Relaxed structures from a DFT study of N on O's site in amorphous In-Ga-Zn oxide (In:Ga:Zn = 2:3:1)

They can include metastable forms and reference structures, such as a clean host or a free molecule. Learned potentials proposed many of the starting structures, and made any amorphous part.

A periodic cell (Ga36In24NO101Zn12, charge +1), relaxed in r2SCAN:
174
Lattice="12.9229 0 0 0 12.9229 0 0 0 12.9229" pbc="T T T"
Zn 12.528 3.532 0.064
O 7.462 8.392 0.127
O 3.577 2.335 0.206
Ga 2.826 4.046 0.248
Zn 6.15 4.498 0.51
O 1.123 4.651 0.452
O 1.674 7.833 0.558
Zn 1.201 11.366 0.558
O 8.633 2.719 0.688
Ga 9.472 4.342 0.794
Zn 10.413 11.541 0.849
O 8.017 5.533 0.911
Ga 12.193 8.796 0.933
O 6.318 1.105 1.109
O 4.514 8.429 1.103
Ga 2.867 9.124 1.145
O 10.466 9.578 1.057
O 5.721 11.002 1.144
O 1.099 0.299 1.179
O 11.601 2.176 1.175
O 3.767 12.647 1.188
Ga 7.118 12.288 1.309
Ga 2.702 1.162 1.421
Zn 4.659 6.626 1.479
O 3.642 5.045 1.601
O 8.919 12.81 1.616
In 1.067 6.205 1.822
O 12.104 7.186 1.819
In 6.381 9.115 1.788
O 0.172 10.191 1.794
Ga 7.332 2.389 1.924
Ga 12.492 0.795 1.974
O 6.102 3.733 2.219
O 2.53 2.544 2.64
O 9.878 4.418 2.642
O 8.124 9.994 2.61
O 2.895 10.239 2.627
O 11.42 12.312 2.557
O 6.213 7.194 2.727
Ga 9.64 9.028 2.661
O 12.783 4.518 2.849
Zn 7.783 6.092 2.773
Zn 11.367 3.083 2.857
In 4.519 11.558 2.917
In 4.167 3.758 3.223
O 6.62 12.403 3.238
In 11.131 6.082 3.281
O 9.333 7.276 3.337
O 2.145 7.13 3.372
Ga 12.309 10.742 3.44
In 9.573 0.271 3.537
O 0.124 1.726 3.529
O 7.959 1.958 3.617
Ga 1.075 3.37 3.694
O 10.883 9.64 3.879
O 5.689 9.869 3.898
Zn 2.268 9.088 3.986
Zn 7.399 10.857 4.214
O 4.237 0.261 4.284
O 10.515 1.981 4.402
In 6.15 1.103 4.499
O 2.484 4.319 4.518
O 4.673 5.822 4.496
In 5.373 7.913 4.549
In 8.995 3.532 4.638
O 7.567 5.261 4.618
O 0.61 9.766 4.733
O 5.391 3.05 4.805
Ga 2.85 6.209 4.797
O 12.488 6.349 4.799
O 8.953 11.889 5.043
O 12.069 11.853 5.085
O 10.198 5.199 5.239
In 12.327 1.268 5.448
Ga 5.944 4.711 5.373
O 3.483 8.303 5.367
O 0.122 3.491 5.566
In 8.77 6.805 5.611
O 8.849 8.866 5.847
In 10.599 10.212 5.888
Ga 0.868 11.351 5.895
In 0.253 7.798 6.003
O 1.206 0.33 6.076
In 3.255 0.339 6.054
Ga 11.91 4.983 6.068
O 2.721 11.018 6.054
O 6.491 7.621 6.323
O 6.908 0.652 6.372
O 2.037 6.105 6.438
O 8.197 3.334 6.609
In 1.864 3.953 6.727
O 6.892 10.967 6.752
Ga 8.353 12.295 6.812
Ga 7.392 9.18 6.929
Ga 3.225 9.409 6.883
O 3.254 2.399 6.975
O 11.799 8.912 7.044
O 5.531 4.961 7.115
O 11.748 1.233 7.447
O 11.007 3.89 7.407
O 12.555 6.121 7.386
O 1.596 8.604 7.469
O 9.641 11.097 7.502
Ga 7.42 1.942 7.587
O 8.815 6.126 7.636
O 0.099 11.193 7.605
Ga 9.271 4.347 7.745
Ga 5.507 11.575 7.88
O 4.164 12.851 7.863
Ga 5.683 6.598 7.957
O 4.599 9.973 8.027
O 8.812 0.802 8.057
Ga 2.325 6.714 8.247
O 4.013 7.443 8.158
Ga 12.438 12.737 8.341
O 0.91 2.846 8.395
Zn 2.217 1.38 8.51
Ga 12.006 2.838 8.538
In 4.475 3.575 8.469
Ga 0.075 9.538 8.453
O 2.663 4.815 8.653
O 7.537 8.811 8.716
O 6.346 2.645 8.853
Ga 12.384 6.127 9.178
N 6.654 7.671 9.252
Ga 10.072 10.91 9.285
O 6.234 12.559 9.266
O 0.979 0.165 9.423
O 9.048 3.803 9.488
Ga 9.766 0.98 9.633
In 8.754 7.019 9.555
O 11.432 9.712 9.602
O 11.045 12.49 9.582
O 5.405 5.24 9.704
O 1.053 6.975 9.664
Ga 4.538 0.427 9.796
O 3.61 2.058 9.753
In 4.836 8.817 9.799
O 1.373 9.823 9.845
O 12.389 4.437 9.887
O 10.882 6.832 9.921
O 11.164 2.121 10.082
O 8.506 11.209 10.12
In 1.546 3.787 10.272
In 7.115 3.97 10.334
Ga 1.675 11.566 10.393
O 3.432 12.013 10.543
Zn 10.572 4.079 10.716
Ga 7.331 12.618 10.813
O 8.499 1.149 10.949
O 3.576 7.591 10.939
Ga 11.046 8.429 10.882
O 9.232 8.514 11.002
O 8.103 5.719 11.1
Ga 4.372 5.931 11.088
O 5.677 10.134 11.134
In 12.489 0.726 11.409
In 1.595 8.316 11.364
O 5.486 0.352 11.516
O 3.094 4.665 11.459
In 7.732 9.856 11.569
O 0.674 2.476 11.679
O 0.51 11.855 11.751
O 6.107 3.268 11.987
O 12.432 8.5 12.041
In 4.445 11.404 12.354
O 10.825 4.474 12.545
O 5.58 6.128 12.549
Ga 7.419 6.705 12.461
O 7.684 11.781 12.482
O 10.891 12.917 12.52
Ga 5.28 1.769 12.627
O 2.624 10.228 12.587
Zn 9.391 1.11 12.825

A periodic cell (Ga36In24NO101Zn12, charge +1), relaxed in HSE06:
174
Lattice="12.9229 0 0 0 12.9229 0 0 0 12.9229" pbc="T T T"
Zn 12.532 3.55 0.073
O 7.444 8.383 0.122
O 3.587 2.338 0.204
Ga 2.832 4.047 0.253
Zn 6.17 4.475 0.493
O 1.135 4.656 0.483
O 1.678 7.842 0.541
Zn 1.212 11.378 0.575
O 8.647 2.71 0.716
Ga 9.474 4.334 0.808
O 8.018 5.526 0.909
Ga 12.184 8.803 0.93
Zn 10.434 11.563 0.862
O 6.337 1.103 1.082
O 4.513 8.419 1.111
Ga 2.877 9.127 1.131
O 10.466 9.589 1.066
O 5.719 10.999 1.14
O 1.117 0.305 1.218
O 11.639 2.193 1.2
O 3.783 12.654 1.196
Ga 7.112 12.287 1.3
Ga 2.72 1.167 1.426
Zn 4.678 6.618 1.48
O 3.662 5.034 1.599
O 8.914 12.796 1.627
In 1.066 6.225 1.816
O 12.111 7.194 1.821
In 6.371 9.114 1.782
O 0.155 10.201 1.795
Ga 7.331 2.374 1.931
Ga 12.513 0.812 1.999
O 6.092 3.708 2.201
O 2.545 2.547 2.643
O 9.893 4.432 2.647
O 8.111 9.967 2.609
O 2.903 10.23 2.619
O 11.429 12.336 2.571
O 6.218 7.204 2.736
Ga 9.639 9.031 2.663
Zn 7.795 6.112 2.774
Zn 11.384 3.101 2.874
O 12.797 4.54 2.875
In 4.515 11.559 2.912
In 4.172 3.757 3.217
O 6.599 12.42 3.223
In 11.142 6.092 3.281
O 9.352 7.276 3.333
O 2.136 7.12 3.374
Ga 12.3 10.746 3.446
In 9.573 0.28 3.535
O 0.136 1.748 3.551
O 7.956 1.961 3.625
Ga 1.09 3.384 3.699
O 10.865 9.662 3.881
O 5.677 9.871 3.885
Zn 2.263 9.088 3.981
Zn 7.388 10.873 4.181
O 4.249 0.234 4.318
O 10.517 1.977 4.398
In 6.143 1.103 4.506
O 2.5 4.313 4.523
O 4.671 5.835 4.498
In 5.362 7.925 4.542
In 9 3.529 4.639
O 7.573 5.261 4.624
O 0.604 9.765 4.731
O 5.4 3.058 4.787
Ga 2.847 6.204 4.797
O 12.454 6.382 4.818
O 8.937 11.902 5.027
O 12.061 11.845 5.091
O 10.198 5.189 5.244
In 12.335 1.264 5.446
Ga 5.938 4.721 5.364
O 3.479 8.303 5.366
O 0.131 3.51 5.583
In 8.783 6.784 5.62
O 8.863 8.833 5.858
In 10.592 10.205 5.886
Ga 0.859 11.342 5.897
O 1.209 0.316 6.041
In 0.243 7.808 6.02
In 3.245 0.317 6.068
Ga 11.914 4.994 6.074
O 2.706 11.003 6.071
O 6.474 7.634 6.307
O 6.919 0.66 6.362
O 2.033 6.092 6.438
O 8.229 3.326 6.607
In 1.87 3.945 6.731
O 6.889 10.956 6.755
Ga 8.343 12.292 6.797
Ga 7.398 9.172 6.913
Ga 3.215 9.398 6.889
O 3.244 2.393 6.986
O 11.806 8.939 7.04
O 5.531 4.965 7.109
O 11.774 1.238 7.438
O 11.015 3.907 7.424
O 12.547 6.14 7.39
O 1.585 8.598 7.479
O 9.625 11.089 7.484
Ga 7.434 1.944 7.576
O 8.817 6.122 7.642
O 0.107 11.205 7.613
Ga 9.277 4.346 7.751
O 4.18 12.834 7.85
Ga 5.672 6.61 7.927
Ga 5.504 11.549 7.884
O 4.584 9.959 8.041
O 8.81 0.792 8.052
Ga 2.321 6.701 8.243
O 4.002 7.435 8.156
Ga 12.441 12.743 8.348
O 0.911 2.862 8.415
Zn 2.219 1.403 8.548
Ga 12.01 2.837 8.531
In 4.477 3.569 8.465
Ga 0.067 9.556 8.458
O 2.664 4.806 8.651
O 7.526 8.778 8.691
O 6.359 2.668 8.823
Ga 12.372 6.138 9.177
N 6.649 7.677 9.217
Ga 10.059 10.908 9.266
O 6.23 12.533 9.269
O 0.977 0.166 9.429
O 9.035 3.814 9.493
Ga 9.768 0.97 9.624
In 8.742 7.016 9.556
O 11.413 9.71 9.595
O 11.034 12.482 9.559
O 3.651 2.04 9.744
O 5.386 5.223 9.706
O 1.057 6.954 9.67
Ga 4.544 0.403 9.789
In 4.848 8.8 9.8
O 12.38 4.454 9.89
O 10.872 6.845 9.91
O 1.341 9.827 9.869
O 11.164 2.114 10.064
O 8.504 11.185 10.122
In 1.517 3.833 10.274
In 7.098 3.984 10.314
Ga 1.674 11.569 10.406
O 3.432 12.002 10.54
Zn 10.57 4.07 10.714
Ga 7.334 12.596 10.806
O 8.507 1.116 10.94
O 3.575 7.589 10.93
Ga 11.031 8.433 10.878
O 9.218 8.507 10.999
O 8.074 5.73 11.086
Ga 4.362 5.924 11.086
O 5.675 10.115 11.137
In 12.498 0.748 11.423
In 1.586 8.303 11.355
O 5.483 0.336 11.514
O 3.071 4.673 11.463
In 7.726 9.847 11.576
O 0.662 2.501 11.664
O 0.531 11.897 11.768
O 6.132 3.248 11.97
O 12.417 8.498 12.039
In 4.452 11.4 12.347
O 10.906 0.021 12.525
O 10.812 4.462 12.547
O 5.575 6.11 12.546
Ga 7.408 6.697 12.464
O 7.682 11.767 12.477
Ga 5.285 1.762 12.611
O 2.635 10.246 12.595
Zn 9.368 1.095 12.814

A periodic cell (Ga36In24NO101Zn12, net moment 1 μB), relaxed in r2SCAN:
174
Lattice="12.9229 0 0 0 12.9229 0 0 0 12.9229" pbc="T T T"
O 3.58 2.358 0.228
O 7.414 8.38 0.163
Ga 2.803 4.059 0.251
Zn 6.181 4.504 0.491
O 1.101 4.663 0.456
Zn 1.214 11.4 0.542
O 1.666 7.843 0.574
O 8.621 2.728 0.678
Ga 9.48 4.333 0.822
Zn 10.421 11.549 0.834
O 8.021 5.535 0.897
Ga 12.215 8.801 0.932
O 10.485 9.588 1.022
O 1.078 0.34 1.15
O 6.301 1.111 1.115
O 4.499 8.412 1.12
O 11.572 2.25 1.171
Ga 2.861 9.129 1.165
O 5.699 11.009 1.154
O 3.73 12.649 1.201
Ga 7.113 12.289 1.321
Ga 2.686 1.179 1.426
Zn 4.683 6.615 1.51
O 3.613 5.062 1.619
O 8.912 12.837 1.599
In 1.086 6.207 1.844
O 12.13 7.204 1.838
In 6.349 9.118 1.815
O 0.196 10.214 1.77
Ga 12.451 0.831 1.914
Ga 7.323 2.394 1.917
O 6.093 3.747 2.206
O 8.13 10.013 2.542
O 11.419 12.334 2.536
Ga 9.639 9.03 2.616
O 2.914 10.241 2.649
O 2.533 2.539 2.669
O 9.869 4.414 2.664
Zn 7.786 6.109 2.766
O 6.214 7.208 2.779
Zn 11.381 3.097 2.888
O 12.797 4.533 2.86
In 4.521 11.574 2.926
In 4.17 3.765 3.229
O 6.612 12.4 3.235
In 11.142 6.081 3.271
O 9.354 7.27 3.273
O 2.147 7.142 3.406
Ga 12.338 10.765 3.409
In 9.58 0.299 3.507
O 0.091 1.742 3.506
O 7.95 1.977 3.611
Ga 1.077 3.372 3.708
O 10.912 9.646 3.802
O 5.711 9.871 3.918
Zn 2.323 9.101 4.028
Zn 7.436 10.825 4.189
O 4.244 0.267 4.298
O 10.504 1.988 4.419
In 6.158 1.104 4.499
O 2.498 4.33 4.524
O 4.702 5.851 4.543
O 7.569 5.289 4.635
In 8.987 3.539 4.653
In 5.452 7.936 4.652
O 0.63 9.755 4.718
O 5.402 3.061 4.81
Ga 2.878 6.223 4.82
O 12.481 6.329 4.806
O 12.094 11.842 5.044
O 8.918 11.92 4.978
O 10.202 5.198 5.235
In 12.329 1.238 5.444
Ga 5.957 4.713 5.403
O 3.522 8.294 5.401
O 0.124 3.484 5.559
In 8.809 6.827 5.609
O 8.785 8.918 5.573
In 10.597 10.198 5.797
Ga 0.876 11.332 5.899
O 1.226 0.306 6.01
In 0.256 7.805 5.961
In 3.26 0.325 6.07
Ga 11.901 4.967 6.081
O 2.729 10.979 6.079
O 6.906 0.651 6.37
O 2.017 6.101 6.439
O 6.54 7.711 6.484
O 8.178 3.328 6.619
In 1.844 3.95 6.737
Ga 8.392 12.333 6.773
Ga 3.231 9.376 6.935
O 6.985 10.951 6.879
O 3.221 2.391 6.992
O 11.771 8.901 6.964
Ga 7.636 9.203 7.021
O 5.506 4.983 7.137
O 11.749 1.178 7.435
O 10.999 3.857 7.407
O 12.528 6.126 7.392
O 9.821 11.281 7.358
O 1.563 8.579 7.473
Ga 7.415 1.928 7.61
O 8.815 6.11 7.603
O 0.11 11.16 7.602
Ga 9.267 4.341 7.753
O 4.191 12.843 7.85
Ga 5.539 11.573 7.896
Ga 5.632 6.62 7.982
O 8.793 0.792 8.078
O 3.961 7.481 8.147
O 4.593 9.994 8.074
Ga 2.286 6.718 8.247
O 0.856 2.868 8.402
O 8.754 9.02 8.427
Ga 0.023 9.502 8.437
Ga 12.272 12.624 8.368
Zn 2.122 1.377 8.521
In 4.448 3.557 8.484
Ga 11.94 2.784 8.587
O 2.643 4.818 8.657
O 6.333 2.656 8.854
Ga 9.841 10.566 9.084
Ga 12.365 6.1 9.178
O 6.206 12.585 9.289
O 0.891 0.128 9.39
N 6.536 7.586 9.365
O 9.073 3.835 9.508
In 8.692 7.192 9.461
O 11.386 9.553 9.551
O 10.924 12.232 9.574
Ga 9.775 0.785 9.664
O 3.56 2.032 9.742
O 5.368 5.194 9.733
O 1.027 6.943 9.683
Ga 4.499 0.414 9.792
In 4.818 8.851 9.842
O 1.341 9.8 9.839
O 12.319 4.415 9.917
O 10.824 6.689 10.01
O 11.196 1.922 10.057
O 8.427 11.16 10.108
In 1.503 3.814 10.271
In 7.127 3.988 10.318
Ga 1.636 11.554 10.349
O 3.396 11.993 10.525
Zn 10.417 4.642 10.72
Ga 7.308 12.582 10.817
O 3.56 7.591 10.944
Ga 11.026 8.366 10.916
O 8.497 1.092 10.955
O 8.13 5.765 11.038
Ga 4.366 5.935 11.11
O 9.234 8.452 11.163
O 5.676 10.152 11.176
In 12.504 0.732 11.374
In 1.583 8.315 11.37
O 5.437 0.347 11.533
O 3.073 4.678 11.465
In 7.749 9.856 11.64
O 0.694 2.489 11.687
O 0.513 11.857 11.741
O 6.124 3.264 11.975
O 12.435 8.461 12.045
Ga 7.459 6.718 12.435
In 4.42 11.419 12.362
O 5.598 6.134 12.547
O 7.678 11.782 12.503
O 10.944 0.043 12.579
Ga 5.275 1.78 12.625
O 10.812 4.573 12.573
O 2.624 10.226 12.604
Zn 9.389 1.119 12.796
Zn 12.488 3.564 12.918

A periodic cell (Ga36In24NO101Zn12, net moment 1 μB), relaxed in HSE06:
174
Lattice="12.9229 0 0 0 12.9229 0 0 0 12.9229" pbc="T T T"
Zn 12.49 3.582 0.008
O 3.589 2.365 0.224
O 7.395 8.377 0.153
Ga 2.805 4.063 0.258
Zn 6.198 4.485 0.473
O 1.109 4.67 0.484
O 1.673 7.852 0.557
Zn 1.222 11.412 0.556
O 8.636 2.722 0.706
Ga 9.479 4.332 0.836
Zn 10.439 11.574 0.841
O 8.019 5.533 0.896
Ga 12.205 8.809 0.931
O 10.486 9.601 1.033
O 6.318 1.113 1.088
O 4.499 8.407 1.128
O 1.099 0.344 1.189
O 11.611 2.257 1.194
Ga 2.871 9.135 1.151
O 5.697 11.007 1.152
O 3.75 12.66 1.209
Ga 7.104 12.294 1.309
Ga 2.706 1.187 1.43
Zn 4.699 6.611 1.507
O 3.627 5.057 1.617
O 8.906 12.824 1.605
In 1.087 6.228 1.838
O 12.14 7.213 1.84
In 6.342 9.119 1.808
O 0.182 10.221 1.772
Ga 12.48 0.847 1.947
Ga 7.321 2.385 1.923
O 6.081 3.726 2.187
O 8.118 9.986 2.546
O 11.428 12.358 2.544
Ga 9.639 9.032 2.619
O 2.922 10.235 2.642
O 2.546 2.546 2.668
O 9.885 4.427 2.669
Zn 7.798 6.13 2.769
O 6.219 7.219 2.787
Zn 11.398 3.113 2.9
O 12.812 4.554 2.886
In 4.518 11.578 2.921
In 4.173 3.764 3.219
O 6.59 12.421 3.218
In 11.155 6.089 3.269
O 9.377 7.269 3.262
O 2.141 7.131 3.407
Ga 12.33 10.769 3.413
In 9.578 0.308 3.5
O 0.11 1.762 3.532
O 7.945 1.981 3.617
Ga 1.092 3.389 3.718
O 10.897 9.669 3.805
O 5.7 9.876 3.905
Zn 2.317 9.1 4.022
Zn 7.42 10.851 4.155
O 4.255 0.241 4.331
O 10.509 1.981 4.407
In 6.15 1.106 4.506
O 2.519 4.325 4.529
O 4.702 5.87 4.548
O 7.576 5.287 4.642
In 5.443 7.952 4.644
In 8.995 3.531 4.655
O 0.625 9.749 4.719
O 5.409 3.071 4.789
Ga 2.877 6.219 4.82
O 12.445 6.362 4.826
O 12.094 11.835 5.045
O 8.899 11.938 4.959
O 10.205 5.182 5.24
In 12.34 1.224 5.438
Ga 5.95 4.723 5.392
O 3.518 8.294 5.398
O 0.138 3.504 5.575
In 8.827 6.797 5.618
O 8.811 8.87 5.591
In 10.599 10.186 5.797
Ga 0.873 11.319 5.901
O 1.233 0.287 5.977
In 0.249 7.811 5.978
In 3.253 0.301 6.084
Ga 11.908 4.974 6.086
O 2.718 10.961 6.098
O 6.916 0.662 6.359
O 2.013 6.089 6.436
O 6.516 7.732 6.474
O 8.213 3.32 6.619
In 1.853 3.942 6.745
Ga 8.377 12.327 6.754
Ga 3.223 9.359 6.944
O 6.973 10.94 6.866
O 3.215 2.386 7.005
O 11.78 8.921 6.965
Ga 7.645 9.199 7.005
O 5.504 4.986 7.13
O 9.779 11.246 7.333
O 11.777 1.181 7.42
O 11.009 3.872 7.424
O 12.522 6.14 7.396
O 1.552 8.572 7.487
Ga 7.433 1.93 7.6
O 8.816 6.109 7.609
O 0.114 11.168 7.606
Ga 9.275 4.342 7.762
O 4.21 12.826 7.837
Ga 5.612 6.638 7.935
Ga 5.536 11.544 7.9
O 8.792 0.777 8.069
O 3.943 7.476 8.136
O 4.58 9.977 8.093
Ga 2.276 6.705 8.241
O 0.859 2.883 8.425
O 8.726 9.014 8.436
Ga 0.015 9.519 8.444
Ga 12.286 12.635 8.373
In 4.452 3.55 8.487
Zn 2.128 1.4 8.562
Ga 11.945 2.78 8.58
O 2.642 4.811 8.655
O 6.349 2.676 8.824
Ga 9.828 10.554 9.068
Ga 12.351 6.108 9.176
N 6.512 7.564 9.345
O 6.203 12.551 9.294
O 0.896 0.127 9.396
O 9.062 3.853 9.516
In 8.67 7.197 9.46
O 11.37 9.542 9.545
O 10.914 12.212 9.53
Ga 9.779 0.762 9.651
O 3.601 2.014 9.737
O 5.348 5.167 9.742
O 1.026 6.923 9.689
Ga 4.506 0.388 9.786
In 4.821 8.835 9.848
O 12.311 4.43 9.921
O 1.311 9.804 9.866
O 11.21 1.89 10.031
O 10.812 6.695 10.008
O 8.435 11.145 10.12
In 1.473 3.86 10.275
In 7.113 4.002 10.3
Ga 1.635 11.557 10.365
O 3.398 11.98 10.523
Zn 10.406 4.674 10.727
Ga 7.313 12.564 10.81
O 8.505 1.064 10.941
O 3.552 7.586 10.933
Ga 11.011 8.368 10.915
O 8.105 5.779 11.029
Ga 4.355 5.926 11.105
O 9.22 8.448 11.161
O 5.672 10.13 11.178
In 12.509 0.757 11.388
In 1.568 8.299 11.361
O 5.434 0.335 11.531
O 3.046 4.688 11.471
In 7.742 9.851 11.641
O 0.683 2.515 11.676
O 0.531 11.901 11.757
O 6.152 3.246 11.96
O 12.42 8.457 12.045
Ga 7.447 6.713 12.438
In 4.43 11.417 12.357
O 5.59 6.118 12.544
O 7.667 11.771 12.497
O 10.943 0.061 12.563
Ga 5.279 1.777 12.608
O 10.799 4.569 12.58
O 2.636 10.249 12.613
Zn 9.371 1.112 12.784

A periodic cell (Ga36In24NO101Zn12, charge -1), relaxed in r2SCAN:
174
Lattice="12.9229 0 0 0 12.9229 0 0 0 12.9229" pbc="T T T"
Zn 12.536 3.442 0.046
O 7.425 8.425 0.076
O 3.549 2.358 0.186
Ga 2.823 4.085 0.254
Zn 6.174 4.518 0.463
O 1.1 4.587 0.526
O 1.793 7.729 0.551
O 8.627 2.673 0.668
Zn 1.202 11.328 0.687
Ga 9.493 4.283 0.773
O 8.052 5.523 0.808
Zn 10.414 11.546 0.937
Ga 12.126 8.808 1.007
O 6.304 1.127 1.056
O 5.705 10.981 1.093
Ga 2.869 9.081 1.208
O 3.784 12.68 1.167
O 1.127 0.239 1.345
O 11.644 2.149 1.252
O 4.525 8.424 1.265
O 10.441 9.593 1.251
Ga 7.054 12.296 1.274
Ga 2.699 1.179 1.44
Zn 4.745 6.607 1.491
O 3.637 5.086 1.597
O 8.846 12.773 1.62
In 6.426 9.135 1.798
Ga 7.311 2.398 1.901
In 1.068 6.201 1.853
O 12.107 7.186 1.872
O 0.135 10.161 1.907
Ga 12.51 0.772 2.093
O 6.095 3.751 2.169
O 2.535 2.575 2.639
O 9.84 4.429 2.617
O 2.842 10.298 2.606
O 11.358 12.318 2.619
Zn 7.87 6.017 2.734
O 6.335 7.175 2.688
O 8.124 9.998 2.701
Zn 11.35 3.094 2.897
O 12.735 4.571 2.917
Ga 9.657 9.076 2.897
In 4.479 11.58 2.911
In 4.161 3.787 3.218
O 6.511 12.378 3.178
In 11.117 6.063 3.326
O 9.352 7.268 3.393
In 9.571 0.296 3.512
O 2.009 7.186 3.461
O 0.17 1.782 3.579
O 7.935 1.933 3.587
Ga 12.363 10.706 3.609
Ga 1.068 3.432 3.718
O 5.659 9.883 3.888
Zn 2.372 9.294 4.129
O 4.185 0.351 4.232
O 10.819 9.791 4.17
Zn 7.346 10.859 4.273
O 10.532 1.972 4.414
O 4.71 5.777 4.394
In 6.181 1.044 4.48
O 2.453 4.407 4.463
In 5.496 7.896 4.513
O 7.54 5.124 4.557
In 8.957 3.436 4.704
O 5.394 3.005 4.761
Ga 2.93 6.255 4.751
O 0.584 9.618 4.825
O 12.725 12.1 4.824
O 12.232 6.403 5.004
O 8.609 12.202 5.029
O 10.105 5.093 5.276
O 3.599 8.246 5.311
Ga 5.914 4.672 5.379
In 12.481 1.264 5.499
O 0.087 3.491 5.581
In 8.6 6.702 5.633
O 8.628 8.805 5.737
O 2.826 10.847 5.798
In 0.507 7.746 5.902
In 3.446 0.901 6.03
Ga 1.109 11.442 5.968
Ga 11.79 4.922 6.143
O 6.548 7.407 6.213
In 10.519 9.515 6.305
O 1.437 0.47 6.428
O 2.12 6.229 6.409
O 6.276 0.572 6.514
O 8.069 3.148 6.646
O 3.313 2.822 6.817
In 1.677 4.151 6.848
Ga 3.372 9.372 6.843
Ga 8.594 12.133 6.862
O 7.131 10.92 7.021
O 5.538 4.981 7.118
O 12.018 8.484 7.241
O 10.204 11.333 7.324
O 11.713 1.089 7.425
O 10.901 3.758 7.441
Ga 7.541 9.072 7.381
O 12.837 5.658 7.489
O 1.748 8.622 7.487
O 0.134 11.065 7.526
Ga 7.158 1.784 7.624
O 8.774 5.993 7.642
Ga 5.522 11.834 7.665
Ga 9.152 4.204 7.779
Ga 5.764 6.66 7.892
O 4.658 10.166 7.915
O 3.899 12.909 7.863
O 8.642 0.705 8.001
O 4.083 7.535 8.093
O 9.274 9.058 8.229
Ga 2.373 6.819 8.289
Ga 12.103 12.435 8.291
Zn 1.908 1.069 8.37
O 0.874 2.752 8.377
In 4.387 3.667 8.449
Ga 11.969 2.709 8.525
Ga 0.213 9.428 8.489
O 2.596 4.912 8.714
N 6.78 8.005 8.84
O 6.218 2.681 8.884
Ga 12.441 6.037 9.228
Ga 9.923 10.598 9.188
O 6.066 12.721 9.197
In 8.811 7.264 9.417
O 0.643 0 9.467
O 8.982 3.717 9.543
Ga 9.646 0.863 9.597
O 3.327 2.077 9.631
O 1.013 7.098 9.646
In 4.973 8.925 9.649
O 11.592 9.776 9.634
O 10.81 12.326 9.633
O 5.366 5.305 9.678
Ga 4.335 0.469 9.761
O 10.942 6.848 9.902
O 1.45 9.814 9.89
O 8.301 11.16 9.928
O 11.07 2.006 10.031
O 12.405 4.345 9.964
In 1.611 3.561 10.264
In 7.06 4.071 10.283
Ga 1.536 11.548 10.47
O 3.273 12.087 10.596
Zn 10.569 3.989 10.684
Ga 7.172 12.593 10.711
O 3.648 7.674 10.832
O 8.371 1.102 10.878
O 8.022 5.915 10.908
Ga 11.164 8.451 10.855
O 9.351 8.665 11.045
Ga 4.343 5.987 11.071
O 5.66 10.215 11.105
In 12.364 0.617 11.361
In 1.656 8.333 11.407
O 5.366 0.382 11.474
O 3.072 4.697 11.459
In 7.742 9.911 11.57
O 0.627 2.34 11.682
O 6.091 3.295 11.942
O 0.458 11.813 11.901
O 12.466 8.518 12.129
In 4.377 11.422 12.336
Ga 7.436 6.738 12.402
O 7.65 11.852 12.414
O 10.832 4.393 12.515
O 5.583 6.158 12.527
O 10.79 12.884 12.535
Ga 5.253 1.798 12.592
O 2.613 10.187 12.647
Zn 9.209 0.987 12.743
